Relaxed surfaces of Ti8C4N (R-3m)

Miller indices refer to the conventional cell with roughly a = 6.1 Å, c = 14.7 Å. A slab's termination, or an adsorbate's site, needn't be the most stable one. Unless it was free, the lattice is the bulk crystal's, which may come from another functional.

A (01-12) slab with H added as an adsorbate (C8HN2Ti16), relaxed in r2SCAN with the first 13 atoms held:
27
Lattice="6.0338 0 0 0 6.104 0 0 0 21.2366" pbc="T T F"
C 4.642 1.52 6.051
C 4.642 4.584 6.051
Ti 0.043 0 6.245
Ti 3.257 0 6.187
Ti 0.027 3.052 6.2
Ti 3.224 3.052 6.279
Ti 4.698 1.572 8.236
Ti 4.698 4.532 8.236
C 0.141 0 8.291
Ti 1.618 1.572 8.346
C 0.141 3.052 8.291
N 3.158 3.052 8.291
Ti 1.618 4.532 8.346
Ti 0.259 0 10.413
C 1.699 1.521 10.43
Ti 0.262 3.052 10.4
Ti 3.127 3.052 10.399
C 1.699 4.583 10.43
Ti 3.155 0 10.456
Ti 4.67 1.443 12.453
Ti 1.774 1.456 12.482
H 0.235 3.051 12.486
Ti 1.774 4.648 12.482
Ti 4.67 4.659 12.453
C 3.222 0 12.637
C 3.27 3.051 12.637
N 0.18 6.103 12.629

A (01-12) slab with H added as an adsorbate (C8HN2Ti16), relaxed in r2SCAN with the first 13 atoms held:
27
Lattice="6.0338 0 0 0 6.104 0 0 0 21.2366" pbc="T T F"
N 0.159 0 6.106
C 3.197 0 6.08
C 3.252 3.052 6.107
Ti 1.74 1.466 6.239
Ti 4.66 1.452 6.242
Ti 1.74 4.638 6.239
Ti 4.66 4.652 6.242
Ti 0.254 0 8.291
Ti 3.13 0 8.255
C 1.685 1.526 8.301
Ti 0.239 3.052 8.346
Ti 3.116 3.052 8.31
C 1.685 4.578 8.301
Ti 1.605 1.568 10.402
C 0.131 3.05 10.432
N 3.154 3.052 10.413
Ti 1.607 4.536 10.389
C 0.122 6.102 10.411
Ti 4.678 1.566 10.469
Ti 4.68 4.539 10.463
Ti 3.219 3.044 12.441
Ti 0.016 0.007 12.474
Ti 3.238 0.003 12.5
Ti 0.002 3.042 12.518
H 1.627 4.55 12.543
C 4.626 1.523 12.664
C 4.625 4.582 12.669

A (0001) slab with H added as an adsorbate (C16HN4Ti32), relaxed in r2SCAN with the first 27 atoms held:
53
Lattice="6.104 0 0 0 10.5724 0 0 0 24.4953" pbc="T T F"
N 0 0.009 6.347
Ti 1.439 0.833 7.363
Ti 4.665 0.833 7.363
Ti 0 3.541 7.4
Ti 3.052 3.46 7.446
Ti 1.473 6.197 7.448
Ti 4.63 6.197 7.448
Ti 3.052 8.787 7.391
Ti 0 8.918 7.351
C 0 1.757 8.546
C 1.534 4.404 8.505
C 4.57 4.404 8.505
C 3.052 7.049 8.505
C 1.53 9.694 8.538
C 4.574 9.694 8.538
C 3.052 1.77 8.553
C 0 7.046 8.598
Ti 1.475 2.665 9.739
Ti 4.629 2.665 9.739
Ti 3.052 5.294 9.681
Ti 1.571 7.965 9.739
Ti 4.532 7.965 9.739
Ti 3.052 10.519 9.716
Ti 0 5.219 9.756
Ti 0 10.567 9.767
N 0 3.513 10.999
N 3.052 8.822 10.996
Ti 3.052 1.767 12.231
Ti 3.052 7.113 12.234
Ti 0 1.818 12.284
Ti 1.478 4.37 12.262
Ti 4.626 4.37 12.262
Ti 0 7.03 12.317
Ti 1.585 9.671 12.258
Ti 4.52 9.671 12.258
C 3.052 0.016 13.448
C 3.052 5.283 13.401
C 0 10.562 13.437
C 1.522 2.638 13.463
C 4.582 2.638 13.463
C 0 5.274 13.488
C 1.512 7.93 13.482
C 4.593 7.93 13.482
Ti 1.587 6.147 14.549
Ti 4.518 6.147 14.549
Ti 0 8.888 14.545
Ti 1.618 0.921 14.643
Ti 4.486 0.921 14.643
Ti 3.052 3.406 14.646
Ti 0 3.555 14.606
Ti 3.052 8.761 14.59
H 3.052 7.035 15.584
N 3.052 1.75 15.659

A (0001) slab with H added as an adsorbate (C16HN4Ti32), relaxed in r2SCAN with the first 27 atoms held:
53
Lattice="6.104 0 0 0 10.5724 0 0 0 24.4953" pbc="T T F"
N 0 0.009 6.347
Ti 1.439 0.833 7.363
Ti 4.665 0.833 7.363
Ti 0 3.541 7.4
Ti 3.052 3.46 7.446
Ti 1.473 6.197 7.448
Ti 4.63 6.197 7.448
Ti 3.052 8.787 7.391
Ti 0 8.918 7.351
C 0 1.757 8.546
C 1.534 4.404 8.505
C 4.57 4.404 8.505
C 3.052 7.049 8.505
C 1.53 9.694 8.538
C 4.574 9.694 8.538
C 3.052 1.77 8.553
C 0 7.046 8.598
Ti 1.475 2.665 9.739
Ti 4.629 2.665 9.739
Ti 3.052 5.294 9.681
Ti 1.571 7.965 9.739
Ti 4.532 7.965 9.739
Ti 3.052 10.519 9.716
Ti 0 5.219 9.756
Ti 0 10.567 9.767
N 0 3.513 10.999
N 3.052 8.822 10.996
Ti 3.052 1.759 12.228
Ti 1.496 4.366 12.239
Ti 4.608 4.366 12.239
Ti 0 1.821 12.288
Ti 0 7.086 12.3
Ti 3.052 7.115 12.25
Ti 1.578 9.676 12.262
Ti 4.526 9.676 12.262
C 0 5.304 13.355
C 3.052 5.303 13.427
C 0 0.001 13.45
C 3.052 0.008 13.464
C 1.518 2.651 13.462
C 4.586 2.651 13.462
C 1.521 7.934 13.507
C 4.583 7.934 13.507
Ti 1.517 6.117 14.546
Ti 4.587 6.117 14.546
Ti 1.614 0.944 14.637
Ti 4.49 0.944 14.637
Ti 3.052 3.425 14.628
Ti 0 3.644 14.585
Ti 3.052 8.792 14.599
Ti 0 8.887 14.557
N 3.052 1.773 15.653
H 0 5.308 15.724
